Relaxed crystal structures

MnFe3Si2 (P-3m1), relaxed in PBE:
{"group": "P-3m1", "cell": {"a": 3.929, "c": 4.835}, "sites": [["Mn", "1a", 0, 0, 0], ["Fe", "1b", 0, 0, 0.5], ["Fe", "2d", "1/3", "2/3", 0.1794], ["Si", "2d", "1/3", "2/3", 0.6816]]}

MnFe2ZrTe2 (P-4m2), relaxed in PBE:
{"group": "P-4m2", "cell": {"a": 4.241, "c": 5.979}, "sites": [["Mn", "1a", 0, 0, 0], ["Zr", "1c", 0.5, 0.5, 0.5], ["Te", "1b", 0.5, 0.5, 0], ["Te", "1d", 0, 0, 0.5], ["Fe", "2g", 0, 0.5, 0.2453]]}
